Relaxed crystal structures

Y3TiBi5 (P63/mcm), relaxed in r2SCAN:
{"group": "P6_3/mcm", "cell": {"a": 9.473, "c": 6.361}, "sites": [["Y", "6g", 0.6193, 0, 0.25], ["Ti", "2b", 0, 0, 0], ["Bi", "6g", 0.2585, 0, 0.25], ["Bi", "4d", "1/3", "2/3", 0]]}

BaMgBi2 (Imm2), relaxed in r2SCAN:
{"group": "Imm2", "cell": {"a": 4.699, "b": 25.105, "c": 4.733}, "sites": [["Ba", "4d", 0, 0.1121, 0], ["Mg", "4d", 0, 0.2501, 0.4989], ["Bi", "4d", 0, 0.3219, -0.0011], ["Bi", "2a", 0, 0, 0.4856], ["Bi", "2b", 0, 0.5, 0.5512]]}

BaZnBi2 (Imm2), relaxed in r2SCAN:
{"group": "Imm2", "cell": {"a": 4.635, "b": 24.067, "c": 4.671}, "sites": [["Ba", "4d", 0, 0.1196, 0], ["Zn", "4d", 0, 0.2501, 0.4982], ["Bi", "4d", 0, 0.3187, -0.0011], ["Bi", "2a", 0, 0, 0.489], ["Bi", "2b", 0, 0.5, 0.5421]]}

BaCaBi2 (Imm2), relaxed in r2SCAN:
{"group": "Imm2", "cell": {"a": 4.897, "b": 25.885, "c": 4.994}, "sites": [["Ba", "4d", 0, 0.1065, 0], ["Ca", "4d", 0, 0.2511, 0.4989], ["Bi", "4d", 0, 0.3274, -0.0014], ["Bi", "2a", 0, 0, 0.4795], ["Bi", "2b", 0, 0.5, 0.577]]}

KInBi2 (Imm2), relaxed in PBE:
{"group": "Imm2", "cell": {"a": 4.726, "b": 25.554, "c": 5.113}, "sites": [["K", "4d", 0, 0.1129, 0], ["In", "4d", 0, 0.2536, 0.4999], ["Bi", "4d", 0, 0.323, 0.0008], ["Bi", "2a", 0, 0, 0.5058], ["Bi", "2b", 0, 0.5, 0.6219]]}

BaInBi2 (Imm2), relaxed in PBE:
{"group": "Imm2", "cell": {"a": 4.88, "b": 22.188, "c": 5.344}, "sites": [["Ba", "4d", 0, 0.1167, 0], ["In", "4d", 0, 0.2549, 0.4994], ["Bi", "4d", 0, 0.3336, 0.0008], ["Bi", "2a", 0, 0, 0.4912], ["Bi", "2b", 0, 0.5, 0.5908]]}

Ba2MgInBi4 (Cm), relaxed in r2SCAN:
{"group": "Im", "cell": {"a": 4.779, "b": 4.896, "c": 24.416, "beta": 90}, "sites": [["Ba", "2a", 0, 0, 0.114], ["Ba", "2a", -0.0002, 0, 0.896], ["Mg", "2a", 0.4996, 0, 0.2544], ["In", "2a", 0.4997, 0, 0.7572], ["Bi", "2a", -0.0004, 0, 0.3289], ["Bi", "2a", -0.0002, 0, 0.6807], ["Bi", "2a", 0.4963, 0, 0.005], ["Bi", "2a", 0.5225, 0, 0.5053]]}

NaBa2InBi4 (Cm), relaxed in r2SCAN:
{"group": "Im", "cell": {"a": 4.811, "b": 4.756, "c": 24.9, "beta": 89.87}, "sites": [["Ba", "2a", 0, 0, 0.114], ["Ba", "2a", -0.003, 0, 0.8888], ["Na", "2a", 0.4975, 0, 0.2516], ["In", "2a", 0.4969, 0, 0.7509], ["Bi", "2a", -0.0032, 0, 0.3288], ["Bi", "2a", -0.0022, 0, 0.6734], ["Bi", "2a", 0.4847, 0, -0.001], ["Bi", "2a", 0.5583, 0, 0.5034]]}

BaBiSb (P21/m), relaxed in r2SCAN:
{"group": "P2_1/m", "cell": {"a": 5.34, "b": 4.539, "c": 9.456, "beta": 101.61}, "sites": [["Ba", "2e", 0.4221, 0.25, 0.2813], ["Sb", "2e", 0.8404, 0.25, 0.0233], ["Bi", "2e", 0.0402, 0.25, 0.6127]]}

SrBiSb (P21/m), relaxed in r2SCAN:
{"group": "P2_1/m", "cell": {"a": 5.019, "b": 4.471, "c": 9.278, "beta": 103.12}, "sites": [["Sr", "2e", 0.4238, 0.25, 0.2834], ["Sb", "2e", 0.8233, 0.25, 0.0202], ["Bi", "2e", 0.0373, 0.25, 0.6187]]}
